Relaxed structures from a DFT study of the 30° Shockley partial in C (Fd-3m)

They can include metastable forms and reference structures, such as a clean host or a free molecule. Learned potentials proposed many of the starting structures, and made any amorphous part.

A clean dipole's atoms and cell (C288), relaxed in r2SCAN:
288
Lattice="13.4648 -12.3769 0.6472 12.7765 12.3769 -0.4994 0 0 5.0343" pbc="T T T"
C 7.857 5.918 -0.176
C 10.814 3.851 -0.057
C 16.622 4.381 -0.077
C 12.257 5.908 -0.054
C 16.611 5.912 -0.087
C 9.328 6.43 -0.11
C 18.056 6.431 -0.129
C 9.341 7.983 -0.091
C 9.403 1.782 -0.024
C 13.777 1.799 0.011
C 10.849 2.309 -0.018
C 15.213 2.319 -0.013
C 15.182 3.859 -0.045
C 12.268 4.367 -0.045
C 13.711 6.421 -0.05
C 13.719 7.96 -0.035
C 10.817 8.487 -0.041
C 15.17 8.47 -0.044
C 10.855 10.03 0.009
C 15.192 10.009 -0.007
C 12.329 10.545 0.033
C 8.117 -0.293 0.133
C 12.4 -0.262 0.084
C 9.509 0.237 0.076
C 8.143 -1.854 0.206
C 18.382 -4.361 0.307
C 6.737 -3.942 0.311
C 6.735 -2.456 0.302
C 5.28 -4.43 0.373
C 19.855 -3.829 0.378
C 19.855 -2.253 0.361
C 3.851 -1.861 0.468
C 21.376 -1.771 0.605
C 3.884 -0.282 0.56
C 2.503 0.25 0.624
C 2.628 1.814 0.743
C 25.877 -0.264 0.764
C 24.458 0.266 0.8
C 4.129 2.316 0.805
C 21.504 -0.219 0.87
C 4.161 3.863 0.864
C 21.668 2.388 0.993
C 21.683 3.911 1.008
C 5.644 4.358 0.978
C 7.122 6.445 1.045
C 20.231 1.904 1.115
C 8.608 3.843 1.139
C 18.789 4.411 1.109
C 18.783 5.93 1.106
C 6.026 -0.437 1.201
C 7.183 1.744 1.155
C 15.951 1.81 1.247
C 8.639 2.294 1.187
C 17.378 2.339 1.201
C 13.004 3.853 1.224
C 17.353 3.876 1.169
C 10.071 4.365 1.179
C 14.451 4.369 1.214
C 10.062 5.913 1.168
C 14.438 5.907 1.204
C 11.527 6.424 1.199
C 15.886 6.421 1.185
C 11.538 7.969 1.218
C 15.889 7.953 1.194
C 13.001 8.479 1.235
C 14.58 -0.257 1.332
C 18.893 -0.208 1.313
C 11.66 0.251 1.333
C 16.012 0.266 1.304
C 11.595 1.794 1.266
C 13.038 2.312 1.258
C 13.034 10.022 1.278
C 14.492 10.536 1.28
C 11.749 -10.543 1.385
C 13.206 -10.028 1.387
C 13.24 -8.485 1.43
C 14.703 -7.975 1.447
C 13.236 -3.86 1.441
C 13.202 -2.318 1.407
C 10.289 -1.816 1.417
C 14.645 -1.801 1.398
C 10.229 -0.272 1.36
C 7.347 0.202 1.351
C 10.351 -7.96 1.47
C 10.355 -6.427 1.48
C 14.714 -6.431 1.465
C 11.802 -5.913 1.46
C 16.178 -5.919 1.496
C 11.79 -4.376 1.451
C 16.169 -4.371 1.486
C 8.887 -3.883 1.495
C 17.633 -3.849 1.525
C 8.862 -2.345 1.464
C 17.601 -2.301 1.478
C 6.009 -1.91 1.55
C 19.057 -1.751 1.51
C 20.215 0.431 1.463
C 19.119 -6.452 1.62
C 7.457 -5.937 1.559
C 7.451 -4.417 1.555
C 20.596 -4.365 1.687
C 4.557 -3.917 1.657
C 4.572 -2.394 1.672
C 22.079 -3.869 1.8
C 4.737 0.212 1.794
C 22.111 -2.322 1.86
C 23.612 -1.821 1.922
C 1.782 -0.272 1.864
C 0.363 0.258 1.901
C 23.738 -0.256 2.04
C 22.356 0.276 2.104
C 4.864 1.764 2.059
C 22.39 1.854 2.197
C 6.386 2.247 2.304
C 6.385 3.823 2.286
C 20.96 4.424 2.291
C 7.857 5.919 2.341
C 19.505 2.449 2.362
C 19.504 3.936 2.353
C 7.859 4.354 2.357
C 16.624 4.38 2.44
C 16.613 5.913 2.43
C 9.328 6.431 2.408
C 18.058 6.431 2.388
C 9.34 7.984 2.428
C 18.124 0.286 2.531
C 9.395 1.781 2.496
C 13.78 1.799 2.527
C 18.098 1.848 2.459
C 10.846 2.307 2.501
C 15.216 2.319 2.504
C 10.812 3.85 2.46
C 15.184 3.859 2.472
C 12.267 4.366 2.472
C 12.257 5.909 2.463
C 13.712 6.421 2.467
C 13.721 7.962 2.482
C 10.815 8.487 2.478
C 15.175 8.472 2.473
C 10.852 10.031 2.529
C 15.205 10.014 2.508
C 13.912 -10.551 2.631
C 12.407 -0.262 2.6
C 16.731 -0.243 2.589
C 9.47 0.239 2.606
C 13.84 0.256 2.58
C 12.324 10.545 2.554
C 11.048 -10.015 2.672
C 15.385 -10.036 2.656
C 11.071 -8.476 2.708
C 15.424 -8.493 2.706
C 12.521 -7.967 2.699
C 12.529 -6.427 2.714
C 13.984 -5.915 2.718
C 9.619 -4.387 2.742
C 13.972 -4.373 2.709
C 11.058 -3.865 2.71
C 15.426 -3.858 2.722
C 11.027 -2.326 2.677
C 15.391 -2.316 2.682
C 8.12 -1.836 2.727
C 12.463 -1.805 2.654
C 16.837 -1.789 2.688
C 8.025 -0.302 2.661
C 16.899 -7.989 2.755
C 8.185 -6.437 2.794
C 16.912 -6.437 2.774
C 9.629 -5.918 2.752
C 18.383 -5.925 2.841
C 18.382 -4.362 2.824
C 6.717 -3.9 2.833
C 6.702 -2.355 2.824
C 5.278 -4.421 2.891
C 19.858 -3.833 2.894
C 19.862 -2.265 2.875
C 3.885 -1.86 2.982
C 21.397 -1.78 3.111
C 3.989 -0.302 3.065
C 2.55 0.245 3.124
C 20.271 0.428 3.174
C 25.867 -0.264 3.292
C 21.583 -0.225 3.321
C 24.447 0.267 3.329
C 2.639 1.81 3.254
C 4.134 2.308 3.317
C 4.164 3.86 3.378
C 20.257 1.9 3.539
C 21.678 2.395 3.491
C 21.687 3.914 3.52
C 5.645 4.357 3.493
C 18.789 4.411 3.636
C 18.783 5.931 3.63
C 7.121 6.446 3.563
C 7.161 1.737 3.682
C 8.632 2.288 3.706
C 17.376 2.339 3.724
C 8.604 3.84 3.657
C 13.004 3.853 3.74
C 17.352 3.877 3.692
C 10.07 4.363 3.696
C 14.45 4.369 3.73
C 10.062 5.912 3.685
C 14.438 5.906 3.721
C 11.527 6.423 3.716
C 15.885 6.42 3.702
C 11.538 7.968 3.734
C 15.887 7.951 3.713
C 18.97 -0.207 3.763
C 11.664 0.251 3.842
C 16.005 0.265 3.831
C 11.596 1.794 3.781
C 15.949 1.81 3.77
C 13.039 2.312 3.774
C 13.002 8.478 3.751
C 13.036 10.021 3.792
C 14.495 10.536 3.793
C 11.745 -10.543 3.906
C 13.204 -10.028 3.907
C 13.239 -8.485 3.948
C 13.202 -2.319 3.925
C 10.291 -1.816 3.929
C 14.644 -1.801 3.918
C 10.236 -0.271 3.867
C 14.577 -0.257 3.857
C 7.271 0.201 3.936
C 10.353 -7.958 3.986
C 14.702 -7.974 3.964
C 10.356 -6.426 3.997
C 14.714 -6.43 3.983
C 11.802 -5.913 3.978
C 16.178 -5.918 4.014
C 11.79 -4.375 3.968
C 16.171 -4.369 4.003
C 8.888 -3.883 4.007
C 13.236 -3.86 3.958
C 17.636 -3.846 4.042
C 8.864 -2.346 3.975
C 17.608 -2.295 3.992
C 19.079 -1.744 4.017
C 19.119 -6.452 4.136
C 7.457 -5.937 4.069
C 7.452 -4.418 4.062
C 20.595 -4.363 4.205
C 4.553 -3.921 4.179
C 4.562 -2.401 4.208
C 5.983 -1.907 4.16
C 22.076 -3.866 4.321
C 22.106 -2.315 4.382
C 23.601 -1.816 4.445
C 1.794 -0.273 4.37
C 4.658 0.218 4.378
C 0.374 0.257 4.407
C 5.97 -0.434 4.524
C 23.691 -0.251 4.575
C 22.251 0.296 4.634
C 4.843 1.774 4.588
C 22.355 1.854 4.716
C 6.378 2.258 4.824
C 6.382 3.827 4.805
C 20.963 4.415 4.807
C 19.538 2.348 4.875
C 19.523 3.894 4.866
C 7.858 4.355 4.874
C 18.215 0.295 5.038
C 18.121 1.83 4.972
C 13.916 -10.551 5.145
C 16.771 -0.245 5.092
C 13.833 0.255 5.099
C 11.035 -10.02 5.191
C 15.389 -10.038 5.17
C 11.066 -8.479 5.226
C 15.425 -8.494 5.221
C 12.519 -7.968 5.217
C 12.528 -6.428 5.231
C 13.984 -5.915 5.235
C 13.973 -4.373 5.226
C 11.056 -3.865 5.227
C 15.428 -3.857 5.238
C 11.024 -2.325 5.195
C 15.394 -2.313 5.198
C 12.46 -1.806 5.172
C 16.846 -1.787 5.203
C 16.9 -7.991 5.271
C 8.182 -6.437 5.311
C 16.912 -6.437 5.29
C 9.628 -5.919 5.269
C 9.616 -4.386 5.259
C 18.383 -5.925 5.358

A clean dipole's atoms and cell (C288), relaxed in r2SCAN:
288
Lattice="13.523 -12.3814 0.7531 12.7136 12.3814 -0.6058 0 0 5.0343" pbc="T T T"
C 6.908 5.922 -0.282
C 8.379 6.426 -0.199
C 17.118 6.445 -0.152
C 8.393 7.982 -0.179
C 9.862 3.835 -0.128
C 14.247 3.863 -0.077
C 11.322 4.36 -0.101
C 15.687 4.388 -0.104
C 11.312 5.905 -0.116
C 15.674 5.924 -0.119
C 12.77 6.424 -0.102
C 12.779 7.968 -0.093
C 17.119 7.97 -0.145
C 9.868 8.486 -0.122
C 14.235 8.486 -0.091
C 14.262 10.028 -0.061
C 12.85 1.796 -0.01
C 14.285 2.322 -0.034
C 11.377 10.548 -0.048
C 11.501 -0.275 0.107
C 8.619 0.2 0.099
C 12.925 0.252 0.072
C 10.15 -2.349 0.225
C 11.575 -1.818 0.178
C 8.748 -4.421 0.32
C 7.293 -1.909 0.307
C 5.851 -3.912 0.419
C 18.963 -3.825 0.385
C 5.858 -2.39 0.43
C 18.958 -2.25 0.367
C 3 -1.836 0.539
C 6.006 0.215 0.539
C 20.478 -1.772 0.614
C 3.053 -0.268 0.608
C 1.63 0.259 0.637
C 23.426 -2.35 0.676
C 3.177 2.345 0.734
C 24.972 -0.265 0.773
C 23.549 0.262 0.802
C 6.125 1.767 0.796
C 4.687 4.394 0.836
C 20.597 -0.221 0.871
C 23.603 1.83 0.871
C 7.644 2.245 1.042
C 20.745 2.385 0.98
C 7.64 3.819 1.025
C 20.752 3.907 0.991
C 19.31 1.903 1.103
C 16.42 3.882 1.146
C 9.114 4.344 1.095
C 17.855 4.415 1.089
C 9.111 5.903 1.085
C 17.845 5.937 1.084
C 10.579 6.418 1.129
C 14.949 6.433 1.148
C 10.591 7.967 1.143
C 16.405 8.486 1.135
C 10.655 1.777 1.232
C 15.028 1.813 1.231
C 12.102 2.307 1.226
C 16.453 2.344 1.185
C 12.063 3.849 1.178
C 13.512 4.372 1.175
C 13.499 5.913 1.159
C 14.955 7.972 1.155
C 12.057 8.483 1.169
C 12.088 10.028 1.203
C 13.549 10.549 1.213
C 13.678 -0.258 1.338
C 17.984 -0.205 1.311
C 15.102 0.269 1.302
C 12.318 -2.328 1.444
C 13.753 -1.802 1.42
C 9.3 -0.305 1.411
C 10.74 0.236 1.352
C 15.225 -10.554 1.458
C 12.341 -10.034 1.47
C 12.368 -8.491 1.501
C 16.734 -8.491 1.532
C 13.824 -7.973 1.503
C 13.833 -6.43 1.512
C 10.929 -5.929 1.529
C 15.291 -5.91 1.526
C 10.916 -4.394 1.514
C 15.281 -4.365 1.511
C 12.356 -3.869 1.487
C 16.74 -3.84 1.537
C 16.704 -2.295 1.487
C 9.405 -1.839 1.486
C 18.157 -1.747 1.514
C 19.304 0.432 1.458
C 9.484 -7.975 1.555
C 9.485 -6.45 1.562
C 18.224 -6.432 1.609
C 6.58 -5.939 1.647
C 8.012 -3.9 1.595
C 7.989 -2.356 1.582
C 19.695 -5.927 1.691
C 6.573 -4.416 1.653
C 19.705 -4.361 1.694
C 5.169 -1.856 1.74
C 21.188 -3.871 1.814
C 3.714 -2.356 1.768
C 5.261 -0.299 1.812
C 21.216 -2.325 1.871
C 22.716 -1.824 1.937
C 0.892 -0.264 1.879
C 3.817 0.249 1.866
C 22.832 -0.259 2.045
C 25.701 0.259 2.05
C 3.898 1.814 1.985
C 21.447 0.273 2.103
C 5.392 2.312 2.051
C 5.418 3.863 2.11
C 21.468 1.851 2.185
C 22.901 2.356 2.157
C 6.899 4.355 2.232
C 6.908 5.922 2.235
C 18.581 2.451 2.348
C 18.571 3.938 2.335
C 20.026 4.422 2.274
C 8.379 6.427 2.319
C 8.392 7.984 2.339
C 8.423 1.733 2.423
C 17.175 1.852 2.446
C 9.891 2.283 2.443
C 9.858 3.831 2.391
C 14.249 3.862 2.44
C 11.321 4.358 2.416
C 15.689 4.386 2.412
C 11.311 5.904 2.401
C 15.675 5.921 2.398
C 12.77 6.424 2.414
C 17.119 6.438 2.366
C 12.779 7.968 2.424
C 17.118 7.965 2.374
C 9.868 8.487 2.397
C 14.235 8.486 2.425
C 17.212 0.291 2.527
C 12.853 1.797 2.505
C 14.288 2.322 2.482
C 14.262 10.029 2.454
C 11.376 10.549 2.472
C 11.51 -0.273 2.615
C 15.823 -0.239 2.589
C 12.933 0.253 2.58
C 13.05 -10.554 2.715
C 14.512 -10.032 2.724
C 10.152 -2.349 2.737
C 14.498 -2.314 2.703
C 11.578 -1.818 2.69
C 15.939 -1.784 2.698
C 8.542 0.198 2.684
C 10.203 -8.489 2.792
C 14.545 -8.488 2.759
C 11.65 -7.976 2.772
C 16.011 -7.972 2.784
C 11.655 -6.438 2.78
C 16.023 -6.423 2.798
C 8.758 -5.941 2.833
C 13.104 -5.918 2.769
C 17.492 -5.908 2.842
C 8.749 -4.42 2.827
C 13.09 -4.378 2.753
C 17.49 -4.35 2.832
C 10.184 -3.887 2.775
C 14.539 -3.855 2.75
C 7.31 -6.443 2.883
C 5.847 -3.917 2.942
C 18.966 -3.828 2.901
C 18.966 -2.261 2.882
C 7.268 -1.907 2.918
C 5.848 -2.398 2.966
C 3.002 -1.835 3.052
C 20.498 -1.781 3.119
C 3.062 -0.268 3.114
C 5.929 0.22 3.123
C 1.635 0.259 3.143
C 23.424 -2.349 3.195
C 19.359 0.429 3.17
C 3.179 2.344 3.249
C 7.244 -0.435 3.274
C 24.968 -0.265 3.301
C 20.674 -0.225 3.322
C 23.541 0.263 3.33
C 6.104 1.776 3.325
C 23.601 1.83 3.392
C 4.688 4.392 3.352
C 19.335 1.902 3.527
C 20.754 2.393 3.478
C 7.637 3.823 3.543
C 20.756 3.911 3.503
C 7.637 2.256 3.563
C 9.113 4.345 3.612
C 17.854 4.415 3.618
C 9.111 5.902 3.602
C 17.844 5.935 3.611
C 10.58 6.418 3.646
C 10.664 1.778 3.746
C 12.105 2.309 3.742
C 16.451 2.344 3.708
C 12.064 3.85 3.694
C 16.419 3.882 3.669
C 13.513 4.372 3.691
C 13.499 5.913 3.675
C 14.948 6.432 3.664
C 10.592 7.967 3.66
C 14.953 7.971 3.672
C 12.058 8.482 3.686
C 16.399 8.483 3.652
C 12.09 10.027 3.72
C 13.553 10.548 3.729
C 18.061 -0.203 3.761
C 15.093 0.268 3.83
C 15.025 1.813 3.754
C 13.75 -1.802 3.939
C 9.391 -0.296 3.917
C 13.67 -0.258 3.864
C 10.78 0.234 3.855
C 15.227 -10.554 3.972
C 12.341 -10.034 3.991
C 12.368 -8.491 4.019
C 16.735 -8.492 4.047
C 13.824 -7.973 4.021
C 13.833 -6.429 4.03
C 10.928 -5.926 4.046
C 15.292 -5.909 4.043
C 10.914 -4.391 4.032
C 15.282 -4.363 4.028
C 12.354 -3.868 4.005
C 12.315 -2.327 3.962
C 16.711 -2.288 4.002
C 9.428 -1.857 3.998
C 18.18 -1.739 4.022
C 9.484 -7.97 4.07
C 9.484 -6.443 4.079
C 18.224 -6.432 4.125
C 8.031 -3.944 4.109
C 16.744 -3.837 4.054
C 8.022 -2.456 4.096
C 6.58 -5.944 4.167
C 19.695 -5.927 4.209
C 6.577 -4.428 4.17
C 19.704 -4.36 4.212
C 21.185 -3.869 4.334
C 3.701 -2.361 4.287
C 5.134 -1.857 4.259
C 5.156 -0.279 4.341
C 21.211 -2.317 4.393
C 0.901 -0.264 4.395
C 3.771 0.254 4.399
C 22.705 -1.819 4.459
C 3.887 1.819 4.507
C 22.785 -0.255 4.579
C 21.342 0.293 4.632
C 25.71 0.259 4.565
C 5.387 2.319 4.573
C 5.415 3.866 4.63
C 21.434 1.851 4.704
C 22.888 2.351 4.676
C 18.591 3.895 4.849
C 6.898 4.356 4.751
C 20.03 4.411 4.791
C 8.445 1.741 4.93
C 18.614 2.35 4.862
C 7.299 -0.437 4.986
C 17.303 0.299 5.033
C 17.198 1.834 4.959
C 9.899 2.289 4.958
C 15.863 -0.241 5.093
C 13.054 -10.554 5.232
C 14.515 -10.033 5.241
C 14.501 -2.312 5.218
C 15.947 -1.782 5.212
C 10.198 -8.491 5.309
C 14.546 -8.488 5.275
C 11.648 -7.978 5.289
C 16.012 -7.973 5.301
C 11.654 -6.438 5.297
C 16.024 -6.424 5.315
C 13.104 -5.918 5.286
C 13.091 -4.377 5.27
C 17.489 -4.349 5.349
C 10.183 -3.888 5.298
C 14.54 -3.854 5.267
C 7.309 -6.448 5.403
C 8.758 -5.942 5.36
C 17.492 -5.908 5.359

A clean dipole's atoms and cell (C284), relaxed in r2SCAN:
284
Lattice="13.5993 -12.3238 0.6279 12.5977 12.3238 -0.6693 0 0 5.0343" pbc="T T T"
C 6.849 5.889 -0.319
C 8.315 6.377 -0.254
C 17.052 6.434 -0.252
C 9.778 3.766 -0.196
C 14.175 3.854 -0.163
C 11.244 4.308 -0.176
C 15.612 4.39 -0.194
C 11.235 5.855 -0.189
C 15.603 5.918 -0.209
C 12.694 6.387 -0.181
C 8.328 7.927 -0.239
C 12.703 7.927 -0.17
C 17.058 7.969 -0.243
C 9.797 8.429 -0.19
C 14.159 8.454 -0.172
C 12.791 1.781 -0.1
C 14.218 2.32 -0.121
C 14.178 9.989 -0.136
C 11.291 10.49 -0.12
C 15.839 -0.204 -0.015
C 8.536 0.03 -0.012
C 12.903 0.248 -0.03
C 10.194 -2.371 0.116
C 15.974 -1.729 0.075
C 8.785 -4.399 0.222
C 18.984 -3.772 0.238
C 18.998 -2.177 0.22
C 7.4 -1.83 0.231
C 5.914 -3.845 0.369
C 5.936 -2.276 0.389
C 20.519 -1.774 0.406
C 23.427 -2.355 0.477
C 3.03 -1.808 0.527
C 20.75 -0.306 0.546
C 3.05 -0.251 0.624
C 24.939 -0.271 0.577
C 23.512 0.247 0.594
C 1.623 0.267 0.641
C 5.813 0.302 0.672
C 23.532 1.804 0.691
C 3.135 2.351 0.742
C 6.043 1.77 0.812
C 20.626 2.272 0.829
C 20.648 3.841 0.849
C 4.635 4.392 0.829
C 19.162 1.826 0.987
C 7.564 2.173 0.998
C 7.578 3.767 0.98
C 9.042 4.285 1.034
C 17.777 4.395 0.997
C 9.044 5.848 1.025
C 17.774 5.922 0.985
C 16.334 8.472 1.043
C 10.588 1.725 1.143
C 14.961 1.823 1.147
C 12.036 2.278 1.14
C 16.369 2.367 1.103
C 11.989 3.813 1.098
C 16.339 3.889 1.059
C 13.438 4.352 1.092
C 13.425 5.886 1.077
C 10.507 6.366 1.06
C 14.876 6.418 1.061
C 10.519 7.912 1.073
C 14.882 7.95 1.07
C 11.981 8.435 1.094
C 12.006 9.974 1.129
C 13.461 10.503 1.141
C 13.659 -0.252 1.248
C 18.026 -0.034 1.23
C 10.723 0.2 1.233
C 15.08 0.291 1.222
C 15.271 -10.494 1.338
C 12.344 -2.324 1.339
C 13.771 -1.785 1.318
C 9.298 -0.375 1.271
C 12.385 -9.993 1.355
C 12.404 -8.458 1.391
C 16.765 -8.434 1.408
C 13.86 -7.931 1.388
C 13.868 -6.391 1.399
C 10.96 -5.922 1.427
C 15.327 -5.859 1.407
C 10.95 -4.394 1.412
C 15.318 -4.312 1.394
C 12.388 -3.858 1.381
C 16.785 -3.77 1.414
C 16.75 -2.206 1.371
C 9.472 -1.882 1.373
C 18.258 -1.615 1.395
C 9.504 -7.973 1.462
C 9.51 -6.438 1.47
C 18.247 -6.381 1.472
C 19.713 -5.893 1.537
C 19.721 -4.321 1.538
C 8.062 -3.893 1.501
C 8.059 -2.35 1.468
C 6.62 -5.906 1.588
C 6.624 -4.373 1.59
C 21.201 -3.865 1.632
C 21.231 -2.334 1.676
C 5.198 -1.791 1.717
C 22.714 -1.832 1.737
C 3.753 -2.321 1.751
C 22.794 -0.277 1.824
C 21.336 0.248 1.848
C 0.897 -0.259 1.88
C 5.226 -0.252 1.887
C 3.769 0.273 1.911
C 25.665 0.255 1.855
C 3.849 1.828 1.998
C 21.364 1.786 2.018
C 22.81 2.317 1.984
C 5.331 2.33 2.059
C 5.361 3.861 2.103
C 19.938 4.369 2.145
C 18.501 3.889 2.234
C 6.841 4.317 2.197
C 6.849 5.889 2.198
C 8.304 1.61 2.34
C 18.503 2.346 2.268
C 9.778 3.766 2.321
C 11.244 4.308 2.341
C 15.612 4.39 2.324
C 11.235 5.855 2.328
C 15.603 5.918 2.308
C 8.315 6.377 2.263
C 12.694 6.387 2.336
C 17.052 6.434 2.265
C 8.328 7.927 2.278
C 12.703 7.927 2.347
C 17.058 7.969 2.274
C 9.797 8.429 2.327
C 14.159 8.454 2.345
C 12.791 1.781 2.418
C 17.09 1.878 2.362
C 9.812 2.202 2.364
C 14.218 2.32 2.396
C 14.175 3.854 2.354
C 14.178 9.989 2.381
C 11.291 10.49 2.397
C 11.482 -0.295 2.513
C 15.839 -0.204 2.502
C 8.536 0.03 2.505
C 12.903 0.248 2.488
C 17.265 0.371 2.464
C 13.101 -10.507 2.595
C 14.556 -9.979 2.606
C 14.581 -8.439 2.642
C 13.125 -4.356 2.644
C 14.573 -3.817 2.637
C 10.194 -2.371 2.633
C 14.527 -2.282 2.596
C 11.601 -1.827 2.588
C 15.974 -1.729 2.592
C 10.228 -8.477 2.692
C 11.681 -7.954 2.665
C 16.043 -7.917 2.663
C 11.686 -6.422 2.675
C 16.055 -6.37 2.676
C 13.138 -5.89 2.658
C 17.519 -5.852 2.71
C 8.785 -4.399 2.739
C 17.52 -4.29 2.701
C 10.223 -3.893 2.677
C 18.998 -2.177 2.737
C 7.4 -1.83 2.748
C 7.345 -6.422 2.816
C 8.788 -5.926 2.751
C 18.984 -3.772 2.756
C 5.914 -3.845 2.886
C 5.936 -2.276 2.907
C 20.519 -1.774 2.923
C 23.427 -2.355 2.994
C 3.03 -1.809 3.045
C 3.05 -0.251 3.141
C 20.75 -0.306 3.063
C 24.939 -0.271 3.094
C 23.512 0.247 3.111
C 1.623 0.267 3.158
C 5.813 0.302 3.19
C 23.532 1.804 3.208
C 6.043 1.77 3.329
C 20.626 2.272 3.346
C 3.135 2.351 3.259
C 4.635 4.392 3.346
C 20.648 3.841 3.367
C 19.162 1.826 3.504
C 7.564 2.173 3.515
C 7.578 3.767 3.497
C 17.777 4.395 3.514
C 9.044 5.848 3.542
C 17.774 5.922 3.502
C 16.369 2.367 3.62
C 11.989 3.813 3.615
C 16.339 3.889 3.576
C 9.042 4.285 3.551
C 13.438 4.352 3.609
C 13.425 5.886 3.594
C 10.507 6.366 3.577
C 14.876 6.418 3.578
C 10.519 7.912 3.59
C 14.882 7.95 3.587
C 11.981 8.435 3.611
C 16.334 8.472 3.561
C 12.006 9.974 3.646
C 18.026 -0.034 3.748
C 15.08 0.291 3.739
C 10.588 1.725 3.66
C 14.961 1.823 3.664
C 12.036 2.278 3.657
C 13.461 10.503 3.658
C 13.771 -1.785 3.835
C 9.298 -0.375 3.789
C 13.66 -0.252 3.765
C 10.723 0.2 3.75
C 15.271 -10.494 3.856
C 12.385 -9.993 3.872
C 12.404 -8.458 3.908
C 16.765 -8.434 3.925
C 13.86 -7.931 3.906
C 13.868 -6.391 3.916
C 10.96 -5.922 3.944
C 15.327 -5.859 3.925
C 10.95 -4.394 3.929
C 15.318 -4.312 3.911
C 12.388 -3.858 3.898
C 16.785 -3.77 3.931
C 12.344 -2.324 3.857
C 16.75 -2.206 3.888
C 9.472 -1.882 3.891
C 18.258 -1.615 3.912
C 9.504 -7.973 3.979
C 9.51 -6.438 3.987
C 18.247 -6.381 3.989
C 8.062 -3.893 4.019
C 8.059 -2.35 3.985
C 6.62 -5.906 4.105
C 19.713 -5.893 4.054
C 6.624 -4.373 4.107
C 19.721 -4.321 4.055
C 21.201 -3.865 4.15
C 21.231 -2.334 4.193
C 5.198 -1.791 4.234
C 3.753 -2.321 4.268
C 22.714 -1.832 4.254
C 22.794 -0.277 4.341
C 0.897 -0.259 4.397
C 5.226 -0.252 4.404
C 21.336 0.248 4.366
C 3.769 0.273 4.429
C 25.665 0.255 4.372
C 3.849 1.828 4.515
C 21.364 1.786 4.536
C 22.81 2.317 4.502
C 5.331 2.33 4.577
C 5.361 3.861 4.62
C 6.841 4.317 4.714
C 19.938 4.369 4.663
C 18.503 2.346 4.785
C 18.501 3.889 4.751
C 8.304 1.61 4.857
C 17.09 1.878 4.879
C 9.812 2.202 4.881
C 11.482 -0.295 5.03
C 17.265 0.371 4.981
C 13.101 -10.507 5.112
C 14.556 -9.979 5.124
C 14.527 -2.282 5.113
C 11.601 -1.827 5.105
C 10.228 -8.477 5.209
C 14.581 -8.439 5.159
C 11.681 -7.954 5.182
C 16.043 -7.917 5.18
C 11.686 -6.422 5.192
C 16.055 -6.37 5.193
C 13.138 -5.89 5.176
C 17.519 -5.852 5.228
C 13.125 -4.356 5.161
C 17.52 -4.29 5.219
C 10.223 -3.893 5.194
C 14.573 -3.817 5.155
C 7.345 -6.422 5.334
C 8.788 -5.926 5.268

The stacking fault alone (C12), relaxed in r2SCAN:
{"group": "R-3m", "cell": {"a": 2.517, "c": 37.166}, "sites": [["C", "6c", 0, 0, 0.1183], ["C", "6c", 0, 0, 0.1598], ["C", "6c", 0, 0, 0.2842], ["C", "6c", 0, 0, 0.3263], ["C", "6c", 0, 0, 0.3964], ["C", "6c", 0, 0, 0.4378]]}
